Relaxed point defects in Ga2ZnGeN4 (Pmn21)

Each is one defect in a periodic cell, named by the atoms that it adds and removes. Nearby atoms may have rearranged, and its site needn't be the most stable one. Unless it was free, the lattice is the bulk crystal's, which may come from another functional.

Ga in place of one N atom (Ga17Ge8N31Zn8, charge +1, atomic moments summing to 0.7 μB), loosely relaxed in r2SCAN+rVV10:
64
Lattice="6.3802 5.4665 -5.1752 6.3802 -5.4665 -5.1752 -6.3802 5.4665 -5.1752" pbc="T T T"
N 6.38 4.633 -13.486
Ga 4.769 3.743 -12.919
Ga 7.992 3.744 -12.92
N 6.38 1.044 -11.049
N 1.711 3.615 -11.003
N 4.693 3.674 -10.986
N 8.066 3.675 -10.987
N 1.677 9.133 -10.997
N 3.205 0.855 -10.919
N 9.555 0.854 -10.918
N 3.166 6.314 -10.879
Ga 4.772 1.847 -10.359
Ga 7.988 1.848 -10.359
Ga 1.61 1.786 -10.337
Ge 3.195 4.541 -10.323
Zn 6.38 4.576 -10.348
Ga 1.604 7.325 -10.321
Zn 0 10.045 -10.328
Ga -0.001 4.519 -8.563
N 3.217 -0.978 -8.489
N 9.543 -0.98 -8.486
N 3.248 4.466 -8.46
N -1.581 1.666 -8.405
N 1.58 1.669 -8.404
N 4.863 1.855 -8.418
N 7.897 1.854 -8.418
N -1.563 7.434 -8.396
N 1.565 7.436 -8.397
N 6.38 -0.846 -8.253
N 6.38 4.642 -8.326
Ga 4.746 -1.865 -7.818
Ga 8.013 -1.865 -7.816
Ge 6.38 0.993 -7.81
Zn -3.149 6.373 -7.76
Zn 3.15 6.372 -7.759
Ge 0.002 6.622 -7.774
Ge -0.001 0.923 -7.748
Zn 3.269 0.854 -7.724
Zn 9.49 0.853 -7.724
Ga -1.843 3.418 -7.696
Ga 1.842 3.421 -7.692
Ga 4.835 3.668 -7.748
Ga 7.924 3.667 -7.749
N 6.38 -4.451 -5.875
N 0 1.015 -5.885
N 6.38 1.062 -5.91
N 4.666 -1.854 -5.832
Zn 6.377 -0.904 -5.812
N -1.698 3.619 -5.786
N 1.698 3.618 -5.782
N 4.703 3.666 -5.821
N 3.215 0.847 -5.704
Ga 4.769 -3.682 -5.163
Ge -3.201 4.556 -5.17
Zn 0 4.583 -5.221
Ge 3.201 4.555 -5.168
Ge 3.185 -0.926 -5.149
Ga -1.6 1.782 -5.148
Ga 1.6 1.781 -5.147
Ga 4.777 1.858 -5.145
N 3.131 -1.001 -3.285
N -1.512 1.791 -3.223
N 1.512 1.791 -3.222
Ge 0 0.934 -2.562

Ga in place of one N atom (Ga17Ge8N31Zn8, charge -1, atomic moments summing to 0.7 μB), loosely relaxed in r2SCAN+rVV10:
64
Lattice="6.3802 5.4665 -5.1752 6.3802 -5.4665 -5.1752 -6.3802 5.4665 -5.1752" pbc="T T T"
N 6.266 4.492 -13.478
Ga 4.71 3.595 -12.892
Ga 7.936 3.681 -12.95
Zn 3.174 6.369 -12.919
N 3.28 0.777 -11.083
N 6.378 1.044 -11.062
N 1.672 3.695 -11.116
N 4.649 3.621 -10.959
N 8.064 3.645 -11.009
N 1.668 9.116 -10.983
N 9.586 0.874 -10.898
N 3.151 6.326 -10.908
Ga 1.647 1.793 -10.627
Ga 7.986 1.824 -10.352
Ga 4.746 1.796 -10.347
Ge 3.148 4.543 -10.34
Zn 6.357 4.506 -10.333
Zn 0.029 4.558 -10.339
Ga 1.585 7.297 -10.327
Zn -0.011 10.064 -10.332
N 3.207 -1.068 -8.504
N 9.572 -0.982 -8.459
N 3.243 4.623 -8.474
N -1.558 1.799 -8.4
Ga 1.71 1.799 -8.411
N 4.937 1.835 -8.413
N 7.91 1.827 -8.413
N -1.549 7.29 -8.423
N 1.487 7.315 -8.396
N 6.348 -0.817 -8.324
N 6.382 4.58 -8.324
N -0.026 4.697 -8.313
Ga 7.951 -1.803 -7.858
Ga -1.559 3.624 -7.763
Ga 4.754 3.664 -7.77
Ge -0.038 6.456 -7.753
Ga 4.811 -1.84 -7.747
Ge -0.094 0.808 -7.687
Ge 6.427 0.948 -7.749
Ga 7.968 3.641 -7.745
Zn 3.19 6.461 -7.739
Zn 3.517 0.701 -7.622
Ga 1.622 3.876 -7.641
N 6.353 -4.489 -5.996
N 6.377 1.018 -5.884
N 4.714 -1.825 -5.811
N -0.091 0.931 -5.789
N -1.677 3.623 -5.828
N 4.678 3.652 -5.831
N 3.213 0.822 -5.663
N 1.656 3.746 -5.691
Ga 1.556 1.832 -5.281
Ga 4.825 -3.657 -5.165
Ge 3.191 -0.97 -5.152
Ga -1.647 1.814 -5.16
Ga 4.789 1.846 -5.165
Ge -3.182 4.533 -5.206
Zn -0.056 4.615 -5.165
Ge 3.209 4.572 -5.135
N 3.192 -1.068 -3.303
N 1.49 1.819 -3.296
N -1.517 1.85 -3.244
Ge -0.024 0.911 -2.67
Zn 3.174 0.854 -2.717

Ga in place of one Zn atom (Ga17Ge8N32Zn7, charge +1), relaxed in r2SCAN+rVV10:
64
Lattice="6.3802 5.4665 -5.1752 6.3802 -5.4665 -5.1752 -6.3802 5.4665 -5.1752" pbc="T T T"
N 6.383 4.621 -13.493
Ga 4.791 3.652 -12.939
Ga 7.974 3.652 -12.939
N 6.383 0.999 -11.078
N 4.684 3.635 -10.998
N 8.082 3.635 -10.998
N 1.63 3.675 -10.977
N 1.679 9.103 -10.999
N 3.186 0.849 -10.907
N 9.58 0.849 -10.908
N 3.191 6.312 -10.91
Ga 7.984 1.811 -10.35
Zn 6.383 4.564 -10.356
Zn 0.002 10.036 -10.35
Ga 1.598 1.803 -10.345
Ga 4.782 1.811 -10.35
Ge 3.199 4.542 -10.34
Ga 1.615 7.291 -10.345
N 3.194 -1.007 -8.48
N 9.571 -1.007 -8.48
N 3.191 4.46 -8.477
N -1.504 1.825 -8.409
N 1.509 1.825 -8.41
N 4.876 1.822 -8.404
N 7.889 1.822 -8.404
N 0.003 4.625 -8.395
N -1.509 7.29 -8.41
N 1.513 7.29 -8.41
N 6.383 -0.848 -8.315
N 6.383 4.623 -8.325
Ga 4.79 -1.82 -7.782
Ga 7.975 -1.819 -7.782
Ge 0.002 0.933 -7.757
Zn 3.191 0.897 -7.767
Ge 6.383 0.932 -7.776
Zn 9.573 0.897 -7.768
Ga -1.6 3.641 -7.76
Ga 1.605 3.641 -7.76
Ga 4.796 3.652 -7.766
Ga 7.969 3.652 -7.766
Ge 0.002 6.417 -7.767
Zn 3.194 6.365 -7.764
N 6.383 -4.458 -5.895
N 6.382 0.942 -5.871
N 0.003 1.003 -5.889
N 4.756 -1.792 -5.802
N -1.676 3.647 -5.827
N 1.682 3.647 -5.827
N 4.707 3.636 -5.824
N 3.194 0.845 -5.735
Ga 4.788 -3.664 -5.17
Ge 3.187 -0.925 -5.165
Ga 6.383 -0.894 -5.193
Ga -1.593 1.817 -5.176
Ga 1.599 1.818 -5.176
Ga 4.77 1.825 -5.169
Ge -3.191 4.531 -5.177
Ge 3.196 4.531 -5.177
Zn 0.002 4.567 -5.18
N 3.194 -1.006 -3.302
N -1.508 1.826 -3.232
N 1.513 1.826 -3.232
Ge 0.002 0.935 -2.59
Zn 3.19 0.899 -2.589

Ge in place of one N atom (Ga16Ge9N31Zn8, charge +1, atomic moments summing to 1.5 μB), loosely relaxed in r2SCAN+rVV10:
64
Lattice="6.3802 5.4665 -5.1752 6.3802 -5.4665 -5.1752 -6.3802 5.4665 -5.1752" pbc="T T T"
N 6.291 4.556 -13.484
Ga 4.708 3.627 -12.919
Ga 7.93 3.669 -12.945
N 6.369 1.033 -11.077
N 1.655 3.729 -11.115
N 3.248 0.808 -11.045
N 4.646 3.637 -10.984
N 8.039 3.652 -11.011
N 1.651 9.127 -10.991
N 9.565 0.867 -10.912
N 3.146 6.34 -10.917
Ga 1.649 1.853 -10.751
Ga 4.758 1.813 -10.362
Ga 7.969 1.83 -10.364
Ge 3.152 4.564 -10.376
Zn 6.345 4.514 -10.327
Ga 1.565 7.306 -10.347
N 3.179 -1.039 -8.503
N 9.551 -0.972 -8.487
Ge 1.693 1.801 -8.462
N 3.198 4.558 -8.494
N -1.563 1.824 -8.402
N 4.903 1.846 -8.425
N 7.888 1.843 -8.426
N -1.555 7.312 -8.433
N 1.475 7.312 -8.413
N 6.329 -0.811 -8.343
N 6.359 4.602 -8.322
N -0.06 4.693 -8.335
Ga 7.931 -1.768 -7.866
Ga 4.792 -1.834 -7.751
Zn 9.525 0.915 -7.76
Ge 6.409 0.957 -7.764
Ga -1.61 3.649 -7.76
Ga 4.76 3.667 -7.768
Ga 7.947 3.655 -7.753
Ge -0.054 6.473 -7.764
Ga 1.574 4.008 -7.652
Zn 3.168 6.449 -7.75
Zn 3.531 0.693 -7.615
Ge -0.178 0.826 -7.627
N 6.356 -4.465 -5.958
N 6.357 1.024 -5.901
N 4.689 -1.818 -5.816
N -0.094 0.96 -5.774
N -1.697 3.638 -5.828
N 1.648 3.696 -5.767
N 4.673 3.659 -5.838
N 3.182 0.837 -5.681
Ga 4.791 -3.646 -5.173
Ge 3.166 -0.964 -5.159
Zn 6.368 -0.885 -5.192
Ga 1.548 1.818 -5.213
Ga 4.776 1.852 -5.178
Ge -3.206 4.536 -5.209
Zn -0.067 4.609 -5.177
Ge 3.199 4.565 -5.162
Zn 6.359 4.596 -5.17
Ga -1.669 1.836 -5.149
N 3.166 -1.037 -3.309
N 1.474 1.837 -3.256
N -1.547 1.842 -3.232
Ge -0.046 0.921 -2.65
Zn 3.176 0.87 -2.706

Ge in place of one N atom (Ga16Ge9N31Zn8, charge +3, atomic moments summing to 1.5 μB), loosely relaxed in r2SCAN+rVV10:
64
Lattice="6.3802 5.4665 -5.1752 6.3802 -5.4665 -5.1752 -6.3802 5.4665 -5.1752" pbc="T T T"
N 6.379 4.623 -13.492
Ga 4.781 3.715 -12.909
Ga 7.981 3.712 -12.921
N 6.38 1.028 -11.031
N 1.694 3.64 -10.98
N 4.692 3.661 -10.985
N 8.05 3.659 -10.992
N 1.683 9.128 -11.006
N 9.562 0.85 -10.905
N 3.201 0.864 -10.916
N 3.186 6.324 -10.895
Ga 1.607 1.797 -10.354
Zn 6.376 4.573 -10.351
Ga 1.61 7.318 -10.352
Ga 4.76 1.846 -10.339
Ga 8.004 1.842 -10.344
Ge 3.203 4.55 -10.332
Zn 0.001 10.045 -10.339
Ge 0.013 4.437 -8.658
N 3.183 -0.984 -8.494
N 9.574 -0.98 -8.464
N 3.232 4.48 -8.461
N -1.519 1.749 -8.424
N 1.552 1.735 -8.408
N 4.859 1.857 -8.41
N 7.911 1.857 -8.412
N -1.542 7.365 -8.404
N 1.548 7.354 -8.41
N 6.377 -0.834 -8.266
N 6.375 4.655 -8.337
Ga 4.741 -1.853 -7.841
Ga 8.002 -1.841 -7.812
Ge 6.383 0.999 -7.815
Ga 7.903 3.675 -7.755
Zn -3.173 6.378 -7.753
Ge 0.017 0.912 -7.732
Zn 3.258 0.859 -7.735
Zn 9.511 0.856 -7.734
Ga 4.84 3.672 -7.742
Zn 3.183 6.374 -7.745
Ge 0 6.644 -7.701
Ga -1.984 3.383 -7.631
Ga 1.907 3.428 -7.609
N 6.385 -4.453 -5.875
N 4.636 -1.865 -5.88
N 0.01 1.016 -5.882
N 6.385 1.07 -5.921
Zn 6.335 -0.891 -5.826
N -1.689 3.638 -5.793
N 4.705 3.659 -5.816
N 3.207 0.847 -5.716
N 1.708 3.622 -5.742
Ga 4.776 -3.671 -5.203
Ge 3.177 -0.932 -5.186
Ga 4.778 1.846 -5.17
Ge -3.218 4.572 -5.171
Zn 0.013 4.571 -5.188
Ga -1.583 1.776 -5.141
Ga 1.606 1.776 -5.127
Ge 3.221 4.558 -5.149
N 3.145 -0.988 -3.307
N -1.511 1.801 -3.228
N 1.518 1.809 -3.207
Ge 0.003 0.948 -2.561

Ge in place of one N atom (Ga16Ge9N31Zn8, charge +5), loosely relaxed in r2SCAN+rVV10:
64
Lattice="6.3802 5.4665 -5.1752 6.3802 -5.4665 -5.1752 -6.3802 5.4665 -5.1752" pbc="T T T"
N 6.381 4.732 -13.18
Ga 4.717 3.638 -13.015
Ga 8.045 3.636 -13.018
Ge 6.388 5.11 -11.251
N 6.38 1.015 -11.091
N 3.204 0.848 -10.966
N 9.552 0.846 -10.963
N 1.736 3.717 -11.025
N 4.831 3.778 -10.989
N 7.932 3.774 -10.993
N 3.211 6.347 -10.936
N 1.733 9.113 -10.911
Ga 4.759 1.738 -10.413
Ga 7.999 1.744 -10.411
Ga 1.713 1.922 -10.448
Ge 3.213 4.59 -10.33
Ga 1.586 7.278 -10.338
Zn 6.372 3.426 -9.513
Ge 0 1.027 -8.559
N 3.214 -0.941 -8.475
N 9.547 -0.941 -8.472
N -1.576 1.891 -8.48
N 1.575 1.892 -8.48
N 4.914 1.923 -8.465
N 7.845 1.922 -8.463
N 3.172 4.501 -8.479
N -0.001 4.654 -8.353
N -1.506 7.314 -8.41
N 1.506 7.312 -8.412
N 6.38 -0.795 -8.34
N 6.38 4.619 -7.997
Ga 4.809 -1.74 -7.765
Ga 7.953 -1.741 -7.767
Zn 3.203 0.944 -7.786
Zn 9.556 0.945 -7.785
Ge 6.379 0.963 -7.761
Ga -1.562 3.7 -7.782
Ga 1.561 3.702 -7.782
Ge -0.001 6.417 -7.783
Zn 3.176 6.382 -7.797
Ga 4.649 3.677 -7.637
Ga 8.109 3.678 -7.64
N 6.378 1.032 -5.904
N 4.647 -1.751 -5.85
N 3.17 0.877 -5.762
N -1.647 3.641 -5.837
N 1.647 3.641 -5.838
N 6.379 -4.394 -5.746
N 4.648 3.647 -5.735
Zn 6.38 4.518 -5.523
Ga 4.665 -3.546 -5.273
Ge 3.168 -0.879 -5.156
Zn 6.381 -0.873 -5.195
Ga 4.79 1.813 -5.161
Ge -3.147 4.558 -5.155
Zn 0.001 4.589 -5.176
Ge 3.146 4.555 -5.152
Ga -1.734 1.91 -5.08
Ga 1.725 1.903 -5.088
N 3.208 -0.967 -3.305
N -1.5 1.86 -3.191
N 1.496 1.86 -3.194
Zn 3.2 0.917 -2.627
Ge 0 0.977 -2.542

Ge in place of one N atom (Ga16Ge9N31Zn8, charge -1), loosely relaxed in r2SCAN+rVV10:
64
Lattice="6.3802 5.4665 -5.1752 6.3802 -5.4665 -5.1752 -6.3802 5.4665 -5.1752" pbc="T T T"
N 6.38 4.648 -13.478
Ga 4.772 3.734 -12.914
Ga 7.987 3.734 -12.914
N 1.75 3.587 -11.101
N 6.38 1.086 -11.001
N 4.704 3.679 -10.984
N 8.056 3.679 -10.984
N 1.661 9.124 -10.991
N 3.201 0.844 -10.924
N 9.559 0.844 -10.924
N 3.156 6.301 -10.876
Ga 1.612 1.819 -10.346
Ga 4.76 1.853 -10.348
Ga 8.001 1.853 -10.348
Ge 3.171 4.517 -10.334
Zn 6.38 4.581 -10.34
Ga 1.574 7.297 -10.327
Zn 0 10.048 -10.322
N 3.2 -0.974 -8.48
N 9.559 -0.974 -8.48
N 3.286 4.45 -8.472
Ge 0 4.548 -8.533
N 6.38 -0.853 -8.356
N -1.582 1.714 -8.406
N 1.581 1.714 -8.405
N 4.86 1.84 -8.42
N 7.899 1.84 -8.42
N -1.545 7.423 -8.394
N 1.544 7.423 -8.393
N 6.38 4.634 -8.314
Ga 4.767 -1.849 -7.843
Ga 7.993 -1.849 -7.843
Ge 0 0.96 -7.764
Ge 6.38 0.953 -7.833
Zn -3.147 6.356 -7.775
Zn 3.147 6.356 -7.775
Zn 3.247 0.868 -7.723
Zn 9.512 0.869 -7.723
Ga -1.789 3.521 -7.675
Ga 1.787 3.522 -7.675
Ga 4.839 3.649 -7.747
Ga 7.921 3.649 -7.747
Ge 0 6.581 -7.712
N 6.38 1.081 -5.983
N 6.38 -4.453 -5.868
N 4.63 -1.879 -5.926
N 0 1.02 -5.893
N 4.718 3.658 -5.815
N 3.224 0.834 -5.7
N -1.741 3.593 -5.736
N 1.74 3.593 -5.737
Zn 6.381 -0.905 -5.569
Zn 0 4.57 -5.3
Ga 4.768 -3.648 -5.171
Ge 3.21 -0.95 -5.159
Ga 4.805 1.831 -5.152
Ge -3.218 4.545 -5.156
Ge 3.218 4.545 -5.156
Ga -1.614 1.772 -5.147
Ga 1.614 1.772 -5.147
N 3.093 -1.017 -3.297
N -1.509 1.783 -3.227
N 1.508 1.783 -3.227
Ge 0 0.93 -2.559

Ge in place of one N atom (Ga16Ge9N31Zn8, charge +2, atomic moments summing to 0.7 μB), loosely relaxed in r2SCAN+rVV10:
64
Lattice="6.3802 5.4665 -5.1752 6.3802 -5.4665 -5.1752 -6.3802 5.4665 -5.1752" pbc="T T T"
N 6.279 4.53 -13.486
Ga 4.697 3.603 -12.918
Ga 7.917 3.654 -12.942
N 3.261 0.805 -11.051
N 6.372 1.028 -11.082
N 1.652 3.726 -11.1
N 4.646 3.637 -10.987
N 8.032 3.651 -11.013
N 1.649 9.127 -10.992
N 9.569 0.869 -10.904
N 3.146 6.34 -10.928
Ga 1.67 1.841 -10.81
Ga 4.767 1.817 -10.379
Ga 7.97 1.829 -10.37
Ge 3.155 4.567 -10.378
Ga 1.564 7.304 -10.354
Zn 6.342 4.504 -10.318
N 3.144 -0.985 -8.502
N 9.55 -0.97 -8.476
Ge 1.645 1.787 -8.499
N 3.211 4.565 -8.496
N -1.506 1.828 -8.406
N 4.869 1.855 -8.43
N 7.882 1.85 -8.429
N -1.551 7.287 -8.439
N 1.482 7.306 -8.42
N 6.317 -0.803 -8.343
N 6.362 4.611 -8.319
N -0.026 4.66 -8.333
Ga 7.922 -1.756 -7.86
Ga 4.783 -1.824 -7.75
Zn 9.533 0.92 -7.767
Ge 6.406 0.96 -7.763
Ga -1.598 3.653 -7.753
Ga 4.767 3.685 -7.762
Ga 7.95 3.664 -7.753
Ge -0.041 6.458 -7.77
Zn 3.168 6.452 -7.742
Zn 3.572 0.685 -7.592
Ge -0.182 0.77 -7.592
Ga 1.619 4.017 -7.624
N 6.359 -4.464 -5.953
N 6.349 1.026 -5.904
N 4.682 -1.809 -5.819
N -0.097 0.957 -5.756
N -1.7 3.639 -5.822
N 1.651 3.701 -5.753
N 4.672 3.661 -5.835
N 3.157 0.849 -5.703
Ga 4.794 -3.64 -5.183
Ge 3.154 -0.966 -5.163
Zn 6.364 -0.881 -5.195
Ga 1.534 1.832 -5.193
Ga 4.774 1.859 -5.178
Ge -3.211 4.538 -5.22
Zn -0.069 4.611 -5.177
Zn 6.357 4.593 -5.172
Ga -1.678 1.837 -5.147
Ge 3.204 4.569 -5.148
N 3.177 -1.041 -3.314
N 1.473 1.844 -3.24
N -1.557 1.856 -3.23
Zn 3.177 0.863 -2.714
Ge -0.054 0.928 -2.65

Ge in place of one N atom (Ga16Ge9N31Zn8, charge +4, atomic moments summing to 0.7 μB), loosely relaxed in r2SCAN+rVV10:
64
Lattice="6.3802 5.4665 -5.1752 6.3802 -5.4665 -5.1752 -6.3802 5.4665 -5.1752" pbc="T T T"
N 6.38 4.765 -13.1
Ga 4.732 3.665 -13.008
Ga 8.028 3.665 -13.009
N 6.38 1.031 -11.086
Ge 6.38 5.003 -11.085
N 3.153 0.841 -10.967
N 9.607 0.84 -10.968
N 1.714 3.685 -11.028
N 4.764 3.692 -10.997
N 7.997 3.69 -10.998
N 3.203 6.329 -10.96
N 1.704 9.116 -10.909
Ga 4.71 1.729 -10.436
Ga 8.051 1.728 -10.436
Ga 1.606 1.871 -10.423
Ge 3.196 4.564 -10.348
Ga 1.59 7.279 -10.343
Zn 6.382 3.258 -9.475
N 3.214 -0.939 -8.479
N 9.546 -0.939 -8.478
N -1.577 1.931 -8.488
N 1.574 1.93 -8.487
N 4.919 1.916 -8.468
N 7.84 1.915 -8.468
N 3.192 4.528 -8.492
N -0.001 4.678 -8.358
N -1.51 7.33 -8.416
N 1.508 7.329 -8.416
N 6.38 -0.807 -8.347
N 6.38 4.603 -8.075
Ge -0.002 1.193 -7.94
Ga 4.805 -1.765 -7.777
Ga 7.955 -1.765 -7.777
Ge 6.379 0.942 -7.756
Zn 3.197 0.956 -7.808
Zn 9.562 0.956 -7.808
Ga -1.588 3.746 -7.801
Ga 1.587 3.746 -7.8
Ge -0.001 6.439 -7.785
Zn 3.201 6.412 -7.81
Ga 4.671 3.698 -7.64
Ga 8.089 3.699 -7.64
N 6.38 -4.401 -5.914
N 4.667 -1.782 -5.853
N 6.38 1.023 -5.903
N -1.666 3.674 -5.858
N 1.666 3.674 -5.858
N 3.176 0.862 -5.785
N 4.676 3.649 -5.735
Zn 6.38 4.605 -5.425
Ga 4.773 -3.596 -5.249
Ge 3.184 -0.904 -5.173
Zn 6.38 -0.884 -5.203
Ga 4.789 1.812 -5.168
Ga -1.71 1.908 -5.162
Ga 1.71 1.908 -5.16
Ge -3.17 4.557 -5.158
Zn 0 4.591 -5.188
Ge 3.17 4.557 -5.158
N 3.187 -0.938 -3.317
N -1.497 1.865 -3.273
N 1.495 1.865 -3.272
Zn 3.177 0.945 -2.634
Ge 0 0.971 -2.619

Ge in place of one Zn atom (Ga16Ge9N32Zn7, charge +2), relaxed in r2SCAN+rVV10:
64
Lattice="6.3802 5.4665 -5.1752 6.3802 -5.4665 -5.1752 -6.3802 5.4665 -5.1752" pbc="T T T"
N 6.383 4.618 -13.489
Ga 4.788 3.657 -12.94
Ga 7.977 3.656 -12.94
N 6.383 0.996 -11.086
N 4.666 3.629 -10.999
N 8.101 3.629 -10.999
N 1.582 3.704 -10.959
N 1.674 9.099 -11
N 3.18 0.855 -10.906
N 9.587 0.854 -10.906
N 3.193 6.316 -10.912
Zn 6.383 4.562 -10.358
Ga 1.588 1.783 -10.335
Ga 4.779 1.808 -10.349
Ga 7.988 1.808 -10.349
Ge 3.211 4.559 -10.327
Ga 1.634 7.301 -10.338
Zn 0.002 10.034 -10.346
N 3.197 -1.007 -8.48
N 9.568 -1.007 -8.48
N 3.192 4.462 -8.473
N -1.502 1.821 -8.408
N 1.507 1.822 -8.408
N 4.878 1.82 -8.398
N 7.888 1.82 -8.399
N 0.003 4.628 -8.449
N -1.513 7.291 -8.411
N 1.517 7.292 -8.411
N 6.382 -0.851 -8.319
N 6.382 4.623 -8.33
Ga 4.793 -1.821 -7.805
Ga 7.972 -1.82 -7.804
Ge 0.003 0.928 -7.75
Zn 3.191 0.895 -7.769
Ge 6.383 0.925 -7.798
Zn 9.573 0.895 -7.769
Ga -1.62 3.625 -7.758
Ga 1.625 3.625 -7.757
Ga 4.802 3.653 -7.767
Ga 7.963 3.653 -7.767
Zn -3.191 6.367 -7.76
Ge 0.003 6.44 -7.771
Zn 3.196 6.367 -7.76
N 6.383 -4.462 -5.898
N 6.383 0.89 -5.853
N 0.003 1 -5.885
N 4.802 -1.764 -5.785
N 4.711 3.632 -5.825
N -1.674 3.652 -5.833
N 1.68 3.653 -5.832
N 3.193 0.85 -5.737
Ga 4.798 -3.685 -5.16
Ge 3.176 -0.908 -5.152
Ge 6.381 -0.89 -5.189
Ga -1.587 1.821 -5.175
Ga 1.594 1.821 -5.175
Ga 4.752 1.834 -5.162
Ge -3.193 4.533 -5.179
Ge 3.199 4.533 -5.179
Zn 0.002 4.567 -5.184
N 3.192 -1.004 -3.298
N -1.509 1.826 -3.229
N 1.514 1.827 -3.228
Ge 0.002 0.932 -2.593

Ge in place of one Ga atom (Ga39Ge21N80Zn20, charge +1), relaxed in r2SCAN+rVV10:
160
Lattice="12.7603 0 0 6.3802 -5.4665 -10.3505 6.3802 10.933 -5.1752" pbc="T T T"
N 15.946 4.467 -13.655
N 22.33 4.465 -13.656
N 11.253 1.827 -13.586
N 14.271 1.826 -13.585
N 17.633 1.829 -13.585
N 20.651 1.827 -13.585
N 12.76 4.622 -13.504
N 19.139 4.624 -13.499
Ge 12.762 0.938 -12.937
Zn 15.954 0.902 -12.94
Ge 19.143 0.942 -12.938
Zn 22.334 0.906 -12.946
Ga 11.163 3.648 -12.938
Ga 14.35 3.646 -12.932
Ga 17.552 3.652 -12.937
Ga 20.731 3.653 -12.939
Ge 12.742 6.393 -12.942
Zn 15.968 6.358 -12.934
Ge 19.142 6.403 -12.938
Zn 22.321 6.365 -12.941
N 12.758 1.005 -11.066
N 19.143 0.999 -11.066
N 12.767 6.478 -11.083
N 19.139 6.473 -11.069
N 8.065 -1.874 -10.983
N 11.078 -1.822 -11.001
N 14.443 -1.824 -11
N 17.461 -1.825 -10.998
N 11.079 3.642 -10.999
N 14.438 3.643 -10.997
N 17.46 3.643 -10.999
N 20.821 3.643 -10.998
N 9.559 0.835 -10.912
N 15.949 0.847 -10.909
N 9.571 6.31 -10.913
N 15.946 6.311 -10.918
Ge 7.978 -3.648 -10.356
Ga 14.359 -3.647 -10.355
Zn 12.768 -0.895 -10.356
Ga 11.161 1.817 -10.351
Ga 17.541 1.818 -10.35
Ge 15.95 4.527 -10.35
Zn 12.759 4.57 -10.352
Zn 19.141 4.571 -10.351
Ga 11.159 7.282 -10.354
Ga 17.54 7.279 -10.352
Ga 20.739 7.28 -10.353
Ga 11.177 -3.633 -10.346
Ga 17.526 -3.637 -10.344
Ge 9.588 -0.931 -10.339
Ge 15.948 -0.932 -10.349
Zn 19.121 -0.886 -10.349
Ga 14.357 1.818 -10.348
Ga 20.735 1.822 -10.349
Ge 9.57 4.53 -10.348
Ga 14.361 7.28 -10.346
N 7.885 -3.641 -8.469
N 9.572 -1.008 -8.477
N 15.951 -1.005 -8.479
N 9.573 4.462 -8.478
N 15.952 4.463 -8.481
N 11.247 -3.64 -8.413
N 14.266 -3.64 -8.415
N 17.631 -3.638 -8.412
N 7.89 1.824 -8.409
N 11.248 1.823 -8.411
N 14.268 1.825 -8.407
N 17.631 1.824 -8.41
N 11.253 7.293 -8.413
N 14.27 7.291 -8.41
N 17.632 7.291 -8.413
N 20.651 7.29 -8.411
N 6.382 -0.846 -8.326
N 12.759 -0.845 -8.324
N 12.761 4.625 -8.323
N 19.142 4.622 -8.322
Ga 7.971 -1.796 -7.762
Ga 11.175 -1.814 -7.757
Ga 14.351 -1.814 -7.764
Ga 17.546 -1.809 -7.759
Ge 6.38 0.941 -7.761
Zn 9.57 0.906 -7.762
Ge 12.758 0.937 -7.762
Zn 15.949 0.9 -7.768
Ga 11.172 3.65 -7.764
Ga 7.974 3.652 -7.763
Ga 14.353 3.653 -7.765
Ga 17.552 3.651 -7.764
Zn 9.574 6.365 -7.767
Ge 12.761 6.404 -7.759
Zn 15.953 6.365 -7.764
Ge 19.142 6.402 -7.762
Ga 7.972 9.11 -7.769
Ga 11.169 9.117 -7.769
Ga 14.349 9.116 -7.764
Ga 17.542 9.113 -7.767
N 6.381 1.001 -5.891
N 12.76 1.002 -5.889
N 6.379 6.471 -5.891
N 12.756 6.478 -5.889
N 4.697 -1.825 -5.822
N 8.062 -1.834 -5.833
N 11.079 -1.827 -5.82
N 14.44 -1.826 -5.822
N 8.064 3.642 -5.821
N 11.082 3.641 -5.819
N 14.44 3.645 -5.821
N 17.459 3.642 -5.82
N 8.052 9.109 -5.825
N 11.07 9.128 -5.824
N 14.44 9.112 -5.824
N 17.461 9.115 -5.825
N 9.57 0.843 -5.733
N 15.951 0.844 -5.735
N 9.57 6.315 -5.735
N 15.949 6.314 -5.733
Zn 6.38 -0.904 -5.18
Ge 9.57 -0.939 -5.177
Zn 12.76 -0.904 -5.179
Ge 15.948 -0.937 -5.176
Ga 4.782 1.815 -5.179
Ga 7.979 1.816 -5.177
Ga 11.161 1.814 -5.176
Ga 14.362 1.816 -5.191
Ge 9.573 4.531 -5.175
Ge 15.952 4.532 -5.175
Zn 6.383 4.565 -5.178
Zn 12.759 4.57 -5.176
Ga 7.977 7.275 -5.175
Ga 11.158 7.288 -5.176
Ga 14.358 7.285 -5.176
Ga 17.542 7.282 -5.177
Zn 6.374 10.012 -5.174
Ge 9.555 9.981 -5.168
Zn 12.763 10.034 -5.175
Ge 15.949 9.995 -5.175
N 3.188 -1 -3.3
N 9.566 -1.006 -3.307
N 9.573 4.463 -3.303
N 15.949 4.463 -3.298
N 4.87 1.826 -3.232
N 7.888 1.826 -3.234
N 11.255 1.822 -3.224
N 14.275 1.825 -3.239
N 6.379 -0.844 -3.149
N 12.759 -0.842 -3.136
N 6.381 4.624 -3.147
N 12.763 4.622 -3.137
Zn 3.196 0.902 -2.618
Ge 6.38 0.936 -2.591
Zn 9.565 0.897 -2.597
Ge 12.768 0.938 -2.609
Ga 4.794 3.655 -2.596
Ga 7.972 3.653 -2.591
Ga 11.167 3.653 -2.59
Ga 14.35 3.651 -2.613
N 6.372 1.005 -0.717
N 12.804 1.032 -0.702
N 9.578 0.845 -0.564
N 3.143 0.871 -0.545
